Relaxed structures: P-6m2 ZrTe(11-20) on C2/c ZnSiO3(110)

4 cells of ZrTe(11-20) on 3 of ZnSiO3(110), with [1-10-1] along [1-12]; the film is strained by +4.1% and −3.7% in the plane and −0.1% along its normal. The learned potential PET-MAD placed the film on the substrate, for up to three pairs of terminations. DFT then relaxed up to 6 Å on each side of the interface, with the rest of the substrate held and the rest of the film rigid, and the same atoms of each slab alone.

The interface (108 O, 36 Si, 28 Te, 36 Zn and 28 Zr atoms), relaxed in r2SCAN+rVV10:
236
Lattice="3.5407 6.426 0 -12.3102 6.426 0 0 0 46.08" pbc="T T F"
O -4.948 5.266 6.941
O 0.336 5.266 6.941
O -6.691 11.692 6.941
O 0.412 2.439 7.444
O -6.615 8.865 7.444
O -1.331 8.865 7.444
Zn -10.884 6.942 7.583
Zn -5.601 6.942 7.583
Zn -0.317 6.942 7.583
Si -4.854 4.017 7.914
Si 0.43 4.017 7.914
Si -6.597 10.443 7.914
O -7.288 6.35 8.363
O -2.004 6.35 8.363
O 3.279 6.35 8.363
Zn -0.992 1.724 8.613
Zn -8.019 8.149 8.613
Zn -2.735 8.149 8.613
O -6.226 3.978 8.916
O -0.942 3.978 8.916
O -3.572 4.188 8.934
O 1.712 4.188 8.934
O -7.969 10.404 8.916
O -5.315 10.614 8.934
O -9.776 7.514 9.147
O -4.492 7.514 9.147
O 0.792 7.514 9.147
Si -7.483 5.01 9.226
Si -2.2 5.01 9.226
Si -9.226 11.436 9.226
O 0.555 2.017 10.646
O -6.472 8.443 10.646
O -1.188 8.443 10.646
Si -10.223 7.824 10.667
Si -4.939 7.824 10.667
Si 0.345 7.825 10.667
O -7.592 5.383 10.8
O -2.309 5.383 10.8
O -9.335 11.809 10.8
O -2.068 2.472 11.185
O -9.095 8.898 11.185
O -3.811 8.898 11.185
Zn -9.195 4.825 11.638
Zn -3.911 4.825 11.638
Zn 1.373 4.825 11.638
O -10.201 6.607 11.749
O -4.918 6.607 11.749
O 0.366 6.607 11.749
Si -0.554 2.445 11.798
Si -7.581 8.871 11.798
Si -2.297 8.871 11.798
O -5.468 3.924 12.302
O -0.184 3.924 12.302
O -7.211 10.35 12.302
Zn -6.55 5.697 12.511
Zn -1.266 5.697 12.511
Zn -8.293 12.123 12.511
O -0.499 1.278 12.93
O -7.525 7.704 12.93
O -2.242 7.704 12.93
O -8.216 5.031 13.428
O -2.933 5.031 13.428
O 2.351 5.031 13.428
Zn -9.192 7.038 13.847
Zn -3.908 7.038 13.847
Zn 1.376 7.038 13.847
O -3.247 2.385 14.055
O -10.274 8.811 14.055
O -4.99 8.811 14.055
O -10.858 6.125 14.517
O -5.574 6.125 14.517
O -0.291 6.125 14.517
Si -2.938 3.879 14.583
Si -9.965 10.305 14.583
Si -4.681 10.305 14.583
Zn 0.477 1.469 14.699
Zn -6.55 7.895 14.699
Zn -1.266 7.895 14.699
O -6.755 3.898 15.298
O -1.471 3.898 15.298
O -8.498 10.325 15.298
O -1.083 0.829 15.619
O -8.11 7.255 15.619
O -2.826 7.255 15.619
O -4.113 4.26 15.658
O 1.171 4.26 15.658
Si -5.58 4.975 15.674
Si -0.296 4.975 15.674
O -5.856 10.686 15.658
Si -7.323 11.401 15.674
Si -1.392 1.363 17.11
O -2.859 2.078 17.126
Si -8.419 7.789 17.11
Si -3.135 7.789 17.11
O -9.885 8.504 17.126
O -4.602 8.504 17.126
O -5.889 5.509 17.165
O -0.605 5.509 17.165
O -7.632 11.935 17.165
O -0.217 2.44 17.486
O -7.244 8.866 17.486
O -1.96 8.866 17.486
Zn -7.449 4.87 18.085
Zn -2.165 4.87 18.085
Zn -9.192 11.296 18.085
Si -4.034 2.46 18.201
Si 1.25 2.46 18.201
Si -5.777 8.886 18.201
O -8.424 6.64 18.267
O -3.141 6.64 18.267
O 2.143 6.64 18.267
O -3.725 3.953 18.728
O 1.559 3.953 18.728
O -5.468 10.379 18.728
Zn -10.091 5.726 18.937
Zn -4.807 5.726 18.937
Zn 0.477 5.726 18.937
O -11.066 7.733 19.356
O -5.782 7.733 19.356
O -0.499 7.733 19.356
O -6.473 5.06 19.854
O -1.189 5.06 19.854
O -8.216 11.486 19.854
Zn -0.422 0.641 20.273
Zn -7.449 7.067 20.273
Zn -2.165 7.067 20.273
O -3.261 8.84 20.433
O -8.514 8.866 20.495
O -1.444 2.453 20.577
O -3.853 6.13 20.95
Si -6.483 3.892 20.992
O -9.122 6.167 20.968
O 1.525 6.201 21.007
Si -8.211 10.354 21.034
Si -1.181 3.973 21.076
Zn -4.781 7.907 21.104
Zn -10.069 7.958 21.13
Zn 0.494 7.968 21.098
O -5.005 3.859 21.676
O 0.269 4.062 21.84
O -6.756 10.381 21.78
O -1.036 7.072 21.866
O -6.334 7.223 21.981
O -7.649 4.266 22.092
O -2.405 4.301 22.117
Si -9.097 5.017 22.126
Si -3.889 4.977 22.104
O -11.617 7.547 22.149
O -9.358 10.75 22.144
Si 1.493 5.088 22.197
O -2.879 8.234 23.325
Si -1.393 7.529 23.354
O -8.2 8.289 23.434
Si -6.671 7.668 23.482
Si 0.43 1.669 23.637
O -4.277 5.471 23.595
O -9.379 5.582 23.621
O -3.692 2.133 23.654
O 1.301 5.661 23.703
O -1 2.459 23.815
O -5.466 8.694 23.943
O -10.643 9.106 24.091
O -1.472 6.339 24.432
Si -3.937 8.607 24.51
Zn -7.456 11.624 24.495
Si -2.432 2.449 24.615
O -6.797 6.518 24.614
Si -9.113 8.904 24.63
O -11.907 6.882 24.735
Zn -5.708 4.909 24.778
Zn -0.116 5.077 24.981
O -3.433 9.955 25.242
O -8.185 10.087 25.233
Zn -3.131 5.729 25.299
Zn -8.482 6.098 25.436
O -2.763 3.776 25.452
Zn 2.239 6.177 25.452
O -2.331 1.367 25.836
O -3.812 7.557 25.751
O -9.242 7.973 25.984
Te -5.035 4.843 27.393
Zr -3.268 8.938 27.374
Zr -7.666 9.059 27.381
Te -5.548 11.082 27.389
Zr 1.278 2.364 27.494
Zr -2.946 2.681 27.483
Te -0.802 4.698 27.477
Te -9.575 11.293 27.574
Te -5.32 7.987 29.182
Te -0.88 1.552 29.273
Zr -7.113 5.765 29.319
Te -1.283 7.926 29.27
Zr -11.052 5.775 29.382
Zr -3.122 5.786 29.365
Te -9.19 7.873 29.428
Zr 0.841 5.804 29.516
Zr 1.032 2.544 31.222
Zr -2.934 2.559 31.208
Te -8.987 4.697 31.231
Te -5.062 4.709 31.205
Zr -3.367 8.947 31.164
Zr -7.285 8.975 31.216
Te -1.102 4.702 31.267
Te -9.411 11.113 31.267
Te -0.87 1.504 33.114
Zr -7.095 5.768 33.114
Zr -3.133 5.768 33.114
Zr 0.83 5.768 33.114
Te -9.217 7.931 33.114
Te -5.254 7.931 33.114
Te -1.292 7.931 33.114
Zr -7.517 12.194 33.114
Zr -2.93 2.59 35.005
Zr 1.033 2.59 35.005
Te -9.006 4.745 35.013
Te -5.043 4.745 35.013
Te -1.081 4.745 35.013
Zr -7.314 9.016 35.005
Zr -3.352 9.016 35.005
Te -9.428 11.171 35.013
Te -0.897 1.523 36.9
Zr -7.084 5.732 36.931
Zr -3.121 5.732 36.931
Zr 0.842 5.732 36.931
Te -9.244 7.949 36.9
Te -5.282 7.949 36.9
Te -1.319 7.949 36.9
Zr -7.506 12.158 36.931
Zr -2.932 3.068 38.275
Zr 1.031 3.068 38.275
Zr -7.317 9.494 38.275
Zr -3.354 9.494 38.275
Te -8.922 4.984 39.169
Te -4.959 4.984 39.169
Te -0.996 4.984 39.169
Te -9.344 11.41 39.169

The strained slab of P-6m2 ZrTe(11-20) alone (28 Te and 28 Zr atoms), relaxed in r2SCAN+rVV10:
56
Lattice="3.5407 6.426 0 -12.3102 6.426 0 0 0 25.6" pbc="T T F"
Te -8.892 4.873 6.764
Te -4.93 4.873 6.765
Te -0.966 4.873 6.764
Te -9.314 11.299 6.765
Zr -2.903 2.966 7.667
Zr 1.059 2.966 7.667
Zr -7.288 9.392 7.667
Zr -3.325 9.391 7.667
Te -0.873 1.411 9.009
Zr -7.097 5.67 9.006
Zr -3.135 5.67 9.006
Zr 0.828 5.67 9.006
Te -9.22 7.836 9.008
Te -5.258 7.837 9.009
Te -1.295 7.836 9.008
Zr -7.52 12.097 9.006
Zr -2.911 2.498 10.905
Zr 1.052 2.498 10.905
Te -5.032 4.667 10.921
Te -1.069 4.667 10.921
Zr -7.295 8.925 10.905
Zr -3.333 8.924 10.905
Te -9.417 11.093 10.921
Te -5.454 11.093 10.921
Te -0.861 1.443 12.804
Zr -7.086 5.706 12.804
Zr -3.124 5.706 12.804
Zr 0.839 5.706 12.804
Te -9.208 7.869 12.804
Te -5.245 7.869 12.804
Te -1.283 7.869 12.804
Zr -7.508 12.132 12.804
Zr -2.921 2.529 14.694
Zr 1.042 2.529 14.694
Te -5.035 4.683 14.703
Te -1.072 4.683 14.703
Zr -7.305 8.955 14.694
Zr -3.343 8.955 14.694
Te -9.419 11.109 14.703
Te -5.457 11.109 14.703
Te -0.888 1.461 16.589
Zr -7.075 5.67 16.621
Zr -3.112 5.67 16.621
Zr 0.851 5.67 16.621
Te -9.235 7.887 16.589
Te -5.273 7.887 16.589
Te -1.31 7.887 16.589
Zr -7.497 12.096 16.621
Zr -2.923 3.007 17.964
Zr 1.04 3.007 17.964
Zr -7.308 9.433 17.964
Zr -3.345 9.433 17.964
Te -8.913 4.923 18.859
Te -4.95 4.923 18.859
Te -0.987 4.923 18.859
Te -9.335 11.349 18.859
